Relaxed surfaces of Nb4N5 (I4/m)

Miller indices refer to the conventional cell with roughly a = 6.9 Å, c = 4.3 Å. A slab's termination, or an adsorbate's site, needn't be the most stable one. Unless it was free, the lattice is the bulk crystal's, which may come from another functional.

A (001) slab with O added as an adsorbate (N20Nb16O), relaxed in RPBE with the first 18 atoms held:
37
Lattice="6.9253 0 0 0 6.9253 0 0 0 21.2508" pbc="T T F"
N 0 0 5.917
N 4.138 1.293 6.061
N 1.293 2.787 6.061
N 5.632 4.138 6.061
N 2.787 5.632 6.061
Nb 2.072 0.839 6.254
Nb 6.087 2.072 6.254
Nb 0.839 4.853 6.254
Nb 4.853 6.087 6.254
Nb 4.156 1.514 8.244
Nb 1.514 2.77 8.244
Nb 5.412 4.156 8.244
Nb 2.77 5.412 8.244
N 2.132 0.644 8.286
N 6.281 2.132 8.286
N 3.463 3.463 8.303
N 0.644 4.793 8.286
N 4.793 6.281 8.286
Nb 6.136 1.911 10.433
N 2.794 5.556 10.447
Nb 4.921 6.22 10.391
N 6.91 0.019 10.458
Nb 2.036 0.693 10.504
N 4.106 1.296 10.451
N 1.295 2.804 10.511
N 5.545 4.111 10.475
Nb 0.656 5.016 10.535
N 6.184 2.182 12.548
Nb 1.489 2.685 12.492
Nb 5.537 4.211 12.473
Nb 2.607 5.536 12.487
N 4.707 6.158 12.553
N 2.17 0.69 12.655
N 0.629 4.731 12.693
N 3.386 3.456 12.826
Nb 4.227 1.328 13.106
O 4.315 1.251 14.823
